Relaxed structures: Fm-3m YB12(100) on 4H SiC(11-20)

2 cells of YB12(100) on 1 of SiC(11-20), with [011] along [1-100]; the film is strained by +0.6% and −5.0% in the plane and +1.2% along its normal. The learned potential PET-MAD placed the film on the substrate, for up to three pairs of terminations. DFT then relaxed up to 6 Å on each side of the interface, with the rest of the substrate held and the rest of the film rigid, and the same atoms of each slab alone.

The interface (72 B, 48 C, 48 Si and 6 Y atoms), relaxed in r2SCAN+rVV10:
174
Lattice="5.3243 0 0 0 10.0628 0 0 0 43.2" pbc="T T F"
C 2.645 1.851 7.314
C 2.679 6.88 7.319
C 0.902 4.351 7.396
C 4.418 9.383 7.397
Si 2.85 0.123 7.556
Si 1.081 2.62 7.583
Si 2.468 5.153 7.559
Si 4.242 7.652 7.585
Si 3.545 2.509 8.805
C 3.55 4.388 8.85
Si 5.302 5.022 8.831
Si 1.777 7.544 8.806
C 1.769 9.423 8.85
Si 0.018 10.053 8.833
C 5.302 1.866 8.852
C 0.02 6.898 8.852
C 2.665 1.886 10.39
Si 0.885 2.518 10.421
C 0.871 4.41 10.402
Si 2.649 5.029 10.417
C 2.658 6.919 10.389
Si 4.438 7.549 10.421
C 4.45 9.441 10.405
Si 2.672 10.06 10.417
C 5.322 1.882 11.941
Si 3.547 2.513 11.934
C 3.547 4.406 11.938
Si 5.322 5.027 11.941
C 0.002 6.913 11.941
Si 1.776 7.545 11.935
C 1.777 9.437 11.938
Si 0.002 10.059 11.941
C 2.662 1.884 13.475
Si 0.887 2.515 13.475
C 0.887 4.407 13.475
Si 2.662 5.03 13.475
C 2.662 6.916 13.475
Si 4.437 7.546 13.475
C 4.437 9.438 13.475
Si 2.662 10.062 13.475
C 0 1.884 15.012
Si 3.549 2.515 15.012
C 3.549 4.407 15.012
Si 0 5.03 15.012
C 0 6.916 15.012
Si 1.775 7.546 15.012
C 1.775 9.438 15.012
Si 0 10.062 15.012
C 2.662 1.884 16.549
Si 0.887 2.515 16.549
C 0.887 4.407 16.549
Si 2.662 5.03 16.549
C 2.662 6.916 16.549
Si 4.437 7.546 16.549
C 4.437 9.438 16.549
Si 2.662 10.062 16.549
C 0 1.884 18.086
Si 3.549 2.515 18.086
C 3.549 4.407 18.086
Si 0 5.03 18.086
C 0 6.916 18.086
Si 1.775 7.546 18.086
C 1.775 9.438 18.086
Si 0 10.062 18.086
Si 2.659 -0.001 19.626
C 2.664 1.887 19.623
Si 0.889 2.514 19.622
C 0.892 4.406 19.623
Si 2.665 5.033 19.629
C 2.666 6.918 19.623
Si 4.439 7.55 19.623
C 4.434 9.441 19.622
Si 5.316 0 21.163
C 0.006 1.89 21.158
Si 3.561 2.514 21.155
C 3.562 4.41 21.178
Si 0.008 5.039 21.155
C 0.007 6.916 21.156
Si 1.777 7.551 21.159
C 1.764 9.44 21.161
C 2.646 1.879 22.674
Si 0.898 2.532 22.703
C 0.919 4.41 22.677
Si 2.693 5.062 22.715
C 2.673 6.925 22.692
Si 4.439 7.535 22.692
C 4.407 9.407 22.678
Si 2.642 10.051 22.709
C 5.295 1.876 24.094
Si 5.282 0.021 24.189
Si 3.549 2.518 24.171
C 0.03 6.937 24.215
C 3.475 4.383 24.336
Si 0.24 5.102 24.272
Si 1.823 7.524 24.269
C 1.745 9.45 24.254
B 2.238 4.898 25.458
B 4.857 1.733 25.621
B 4.568 7 25.597
B 2.404 9.751 25.661
B 3.924 5.131 25.779
B 2.798 6.574 25.827
B 4.146 0.101 25.925
B 3.094 1.515 25.909
B 1.48 3.982 26.741
B 0.196 2.66 26.84
B 0.106 7.675 26.907
B 1.527 9.055 26.946
B 1.917 2.326 26.952
B 5.069 4.295 26.964
B 1.848 7.373 27.075
B 5.097 9.328 27.119
B 0.795 4.998 28.218
B 0.863 1.65 28.263
B 2.625 3.29 28.289
B 4.387 3.311 28.276
Y 3.475 5.832 28.334
B 0.77 6.648 28.277
B 2.603 8.347 28.327
B 4.361 8.308 28.332
B 0.859 10.058 28.302
Y 3.474 0.775 28.384
B 5.25 2.417 29.537
B 1.736 4.219 29.514
B 1.706 2.483 29.6
B 5.29 4.146 29.598
B 1.692 7.481 29.58
B 5.238 7.454 29.569
B 1.727 9.219 29.569
B 5.272 9.192 29.582
B 2.598 1.653 30.794
B 4.381 1.653 30.793
B 2.596 4.958 30.803
B 4.385 4.956 30.802
B 2.598 6.685 30.794
B 4.381 6.684 30.793
B 2.596 9.989 30.803
B 4.385 9.987 30.802
B 1.728 0.812 32.086
B 5.296 0.827 32.059
B 3.47 2.463 32.081
Y 0.835 3.304 32.073
B 3.446 4.114 32.066
B 1.728 5.843 32.086
B 5.296 5.859 32.059
B 3.47 7.494 32.081
Y 0.835 8.335 32.073
B 3.446 9.146 32.066
B 4.424 4.918 33.257
B 4.424 9.949 33.257
B 4.371 1.616 33.362
B 2.594 1.666 33.39
B 2.638 4.974 33.383
B 4.371 6.647 33.362
B 2.594 6.697 33.39
B 2.638 10.006 33.383
B 0.002 4.116 34.44
B 0.002 9.148 34.44
B 5.226 2.394 34.623
B 5.226 7.425 34.623
B 1.78 2.387 34.709
B 1.765 4.218 34.667
B 1.78 7.418 34.709
B 1.765 9.25 34.667
B 0.726 1.41 35.696
B 2.831 3.394 35.668
B 0.726 6.441 35.696
B 2.831 8.425 35.668
Y 3.491 0.828 35.767
Y 3.491 5.859 35.767
B 4.582 3.491 35.876
B 0.568 4.787 35.933
B 4.582 8.522 35.876
B 0.568 9.818 35.933

The strained slab of Fm-3m YB12(100) alone (72 B and 6 Y atoms), relaxed in r2SCAN+rVV10:
78
Lattice="5.3243 0 0 0 10.0628 0 0 0 23.04" pbc="T T F"
B 2.949 0.194 6.492
B 4.079 1.423 6.515
B 2.495 1.76 6.529
B 4.525 4.879 6.529
B 2.949 5.225 6.493
B 4.079 6.454 6.515
B 2.495 6.792 6.529
B 4.525 9.91 6.529
B 1.495 2.671 7.404
B 0.207 3.981 7.408
B 1.495 7.703 7.404
B 0.207 9.012 7.408
B 5.136 2.316 7.567
B 1.892 4.332 7.551
B 5.136 7.347 7.567
B 1.892 9.364 7.551
B 0.854 1.64 8.842
B 2.624 3.339 8.845
B 4.4 3.328 8.849
B 0.867 5.009 8.841
B 0.854 6.671 8.842
B 2.624 8.37 8.845
B 4.4 8.36 8.849
B 0.867 10.041 8.841
Y 3.513 0.814 9.046
Y 3.513 5.846 9.046
B 1.767 2.437 10.118
B 5.268 4.216 10.124
B 1.767 7.468 10.118
B 5.268 9.247 10.124
B 5.307 2.488 10.175
B 1.721 4.166 10.184
B 5.307 7.519 10.174
B 1.721 9.198 10.183
B 2.628 1.671 11.38
B 4.411 1.671 11.379
B 2.626 4.976 11.389
B 4.415 4.974 11.388
B 2.628 6.703 11.38
B 4.411 6.702 11.379
B 2.626 10.007 11.389
B 4.415 10.005 11.388
B 0.002 0.845 12.645
B 0.002 5.877 12.645
B 1.758 0.83 12.672
B 3.5 2.481 12.667
Y 0.865 3.322 12.659
B 3.476 4.132 12.652
B 1.758 5.861 12.672
B 3.5 7.512 12.667
Y 0.865 8.353 12.659
B 3.476 9.164 12.652
B 4.454 4.936 13.843
B 4.454 9.967 13.843
B 4.401 1.634 13.948
B 4.401 6.665 13.948
B 2.624 1.684 13.976
B 2.667 4.992 13.969
B 2.624 6.715 13.976
B 2.667 10.024 13.969
B 0.032 4.134 15.026
B 0.032 9.166 15.026
B 5.255 2.412 15.209
B 5.255 7.443 15.209
B 1.81 2.405 15.295
B 1.795 4.236 15.253
B 1.81 7.436 15.295
B 1.795 9.268 15.253
B 0.756 1.428 16.282
B 2.861 3.412 16.254
B 0.756 6.459 16.282
B 2.861 8.443 16.254
Y 3.521 0.846 16.353
Y 3.521 5.877 16.353
B 4.612 3.509 16.462
B 0.598 4.805 16.519
B 4.612 8.54 16.462
B 0.598 9.836 16.519

The interface (72 B, 48 C, 48 Si and 6 Y atoms), relaxed in r2SCAN+rVV10:
174
Lattice="5.3243 0 0 0 10.0628 0 0 0 43.2" pbc="T T F"
C 2.645 1.851 7.266
C 0.902 4.351 7.348
C 2.679 6.88 7.27
C 4.418 9.383 7.349
Si 2.85 0.123 7.508
Si 1.081 2.62 7.535
Si 2.468 5.153 7.511
Si 4.242 7.652 7.537
C 5.302 1.866 8.804
Si 3.545 2.509 8.757
C 3.55 4.388 8.802
Si 5.302 5.022 8.783
C 0.02 6.898 8.804
Si 1.777 7.544 8.758
C 1.769 9.423 8.801
Si 0.018 10.053 8.785
C 2.665 1.886 10.342
C 2.658 6.919 10.341
Si 0.885 2.518 10.372
C 0.871 4.41 10.354
Si 2.649 5.029 10.368
Si 4.438 7.549 10.373
C 4.45 9.441 10.357
Si 2.672 10.06 10.369
C 5.322 1.882 11.893
Si 3.547 2.513 11.886
C 3.547 4.406 11.89
Si 5.322 5.027 11.892
C 0.002 6.913 11.893
Si 1.776 7.545 11.886
C 1.777 9.437 11.89
Si 0.002 10.059 11.893
C 2.662 1.884 13.427
Si 0.887 2.515 13.427
C 0.887 4.407 13.427
Si 2.662 5.03 13.427
C 2.662 6.916 13.427
Si 4.437 7.546 13.427
C 4.437 9.438 13.427
Si 2.662 10.062 13.427
C 0 1.884 14.964
Si 3.549 2.515 14.964
C 3.549 4.407 14.964
Si 0 5.03 14.964
C 0 6.916 14.964
Si 1.775 7.546 14.964
C 1.775 9.438 14.964
Si 0 10.062 14.964
C 2.662 1.884 16.501
Si 0.887 2.515 16.501
C 0.887 4.407 16.501
Si 2.662 5.03 16.501
C 2.662 6.916 16.501
Si 4.437 7.546 16.501
C 4.437 9.438 16.501
Si 2.662 10.062 16.501
C 0 1.884 18.038
Si 3.549 2.515 18.038
C 3.549 4.407 18.038
Si 0 5.03 18.038
C 0 6.916 18.038
Si 1.775 7.546 18.038
C 1.775 9.438 18.038
Si 0 10.062 18.038
Si 2.659 0 19.575
C 2.656 1.884 19.553
Si 0.884 2.516 19.58
C 0.889 4.41 19.587
Si 2.666 5.032 19.575
C 2.669 6.916 19.556
Si 4.442 7.547 19.581
C 4.436 9.441 19.587
Si 5.318 0.005 21.131
C 5.314 1.892 21.127
Si 3.544 2.52 21.065
C 3.555 4.41 21.116
Si 0.007 5.037 21.131
C 0.012 6.923 21.128
Si 1.783 7.552 21.072
C 1.769 9.44 21.117
C 2.621 1.877 22.558
C 2.706 6.91 22.573
Si 2.654 0 22.663
Si 0.875 2.536 22.679
C 0.907 4.411 22.68
Si 2.67 5.032 22.662
Si 4.455 7.565 22.682
C 4.417 9.441 22.679
Si 3.587 2.563 23.953
Si 1.738 7.604 23.968
Si 5.306 0.007 24.218
C 5.277 1.899 24.188
C 3.582 4.421 24.191
Si 0.016 5.04 24.221
C 0.054 6.931 24.192
C 1.743 9.458 24.195
B 2.907 3.6 25.479
B 2.399 8.655 25.514
B 5.198 2.035 25.866
B 0.085 7.045 25.873
B 1.336 3.975 25.991
B 3.968 9.036 25.992
Y 2.42 1.081 26.192
Y 2.899 6.072 26.206
B 5.094 0.387 26.266
B 0.221 5.405 26.273
B 4.037 2.979 26.969
B 1.257 7.985 26.963
B 4.695 7.993 27.225
B 0.581 2.999 27.262
B 4.616 4.577 27.52
B 1.008 4.654 27.511
B 0.744 9.645 27.478
B 4.344 9.665 27.511
B 3.329 2.173 28.366
B 1.952 7.231 28.381
B 1.56 2.199 28.521
B 3.726 7.196 28.502
B 3.467 0.435 28.644
B 1.693 0.463 28.624
B 1.896 5.485 28.642
B 3.677 5.453 28.664
B 4.353 1.454 29.824
B 2.672 2.993 29.811
B 0.976 6.493 29.817
B 2.659 8.028 29.805
B 0.808 1.407 29.871
Y 0.03 3.889 29.935
B 2.716 4.648 29.896
B 4.523 6.446 29.873
Y 5.31 8.924 29.902
B 2.614 9.687 29.889
B 1.772 0.497 31.14
B 3.56 0.498 31.141
B 1.775 2.225 31.148
B 3.56 2.225 31.149
B 1.772 5.529 31.14
B 3.56 5.53 31.141
B 1.775 7.257 31.148
B 3.56 7.257 31.149
B 0.869 3.042 32.347
B 4.469 4.712 32.338
B 0.869 8.073 32.347
B 4.469 9.743 32.338
B 4.415 2.99 32.388
B 0.92 4.766 32.385
B 4.415 8.021 32.388
B 0.92 9.797 32.385
Y 2.667 1.361 33.493
Y 2.667 6.392 33.493
B 0.005 0.524 33.667
B 5.32 2.197 33.668
B 1.78 3.881 33.666
B 3.561 3.882 33.667
B 0.005 5.556 33.667
B 5.32 7.229 33.668
B 1.78 8.913 33.666
B 3.561 8.913 33.667
B 1.048 2.875 34.93
B 4.288 4.883 34.943
B 1.048 7.906 34.93
B 4.288 9.915 34.943
B 4.687 3.225 35.103
B 0.651 4.533 35.105
B 4.687 8.256 35.103
B 0.651 9.565 35.105
B 1.635 0.408 36.007
B 3.231 0.75 35.98
B 2.099 1.977 35.964
B 3.707 2.313 36.003
B 1.635 5.44 36.007
B 3.231 5.782 35.98
B 2.099 7.008 35.964
B 3.707 7.345 36.003

The strained slab of Fm-3m YB12(100) alone (72 B and 6 Y atoms), relaxed in r2SCAN+rVV10:
78
Lattice="5.3243 0 0 0 10.0628 0 0 0 23.04" pbc="T T F"
B 5.078 0.313 6.513
B 5.078 5.345 6.513
B 3.757 4.069 6.569
B 3.757 9.1 6.569
Y 2.688 1.381 6.687
Y 2.688 6.412 6.687
B 5.271 1.949 6.799
B 2.034 3.945 6.828
B 5.271 6.981 6.799
B 2.034 8.976 6.828
B 0.967 2.956 7.746
B 0.967 7.988 7.746
B 4.392 2.96 7.8
B 0.945 4.79 7.77
B 4.392 7.991 7.8
B 0.945 9.821 7.77
B 4.505 4.678 8.005
B 4.505 9.709 8.005
B 1.816 0.527 9.064
B 1.758 2.247 9.079
B 3.527 2.182 9.076
B 1.816 5.559 9.064
B 3.527 7.213 9.076
B 1.758 7.278 9.079
B 3.606 0.454 9.176
B 3.606 5.486 9.176
B 0.889 1.381 10.362
B 4.465 1.393 10.385
B 2.65 3.047 10.365
Y 0.007 3.884 10.41
B 2.633 4.689 10.379
B 0.889 6.412 10.362
B 4.465 6.425 10.385
B 2.65 8.079 10.365
Y 0.007 8.915 10.41
B 2.633 9.72 10.379
B 1.768 0.501 11.654
B 3.556 0.502 11.656
B 1.77 2.229 11.662
B 3.556 2.229 11.663
B 1.768 5.532 11.654
B 3.556 5.533 11.656
B 1.77 7.26 11.662
B 3.556 7.26 11.663
B 0.865 3.045 12.861
B 4.411 2.994 12.903
B 4.465 4.716 12.853
B 0.916 4.769 12.899
B 4.411 8.025 12.903
B 0.865 8.077 12.861
B 4.465 9.747 12.853
B 0.916 9.801 12.899
Y 2.662 1.364 14.008
Y 2.662 6.396 14.008
B 0.001 0.528 14.181
B 5.316 2.201 14.182
B 1.776 3.885 14.181
B 3.557 3.886 14.182
B 0.001 5.559 14.181
B 5.316 7.232 14.182
B 1.776 8.916 14.181
B 3.557 8.917 14.182
B 1.044 2.878 15.445
B 1.044 7.91 15.445
B 4.284 4.887 15.457
B 4.284 9.918 15.457
B 4.683 3.228 15.618
B 0.647 4.537 15.62
B 4.683 8.26 15.618
B 0.647 9.568 15.62
B 1.63 0.412 16.522
B 3.226 0.754 16.494
B 2.095 1.981 16.478
B 3.702 2.317 16.517
B 1.63 5.443 16.522
B 3.226 5.785 16.494
B 2.095 7.012 16.478
B 3.702 7.348 16.517
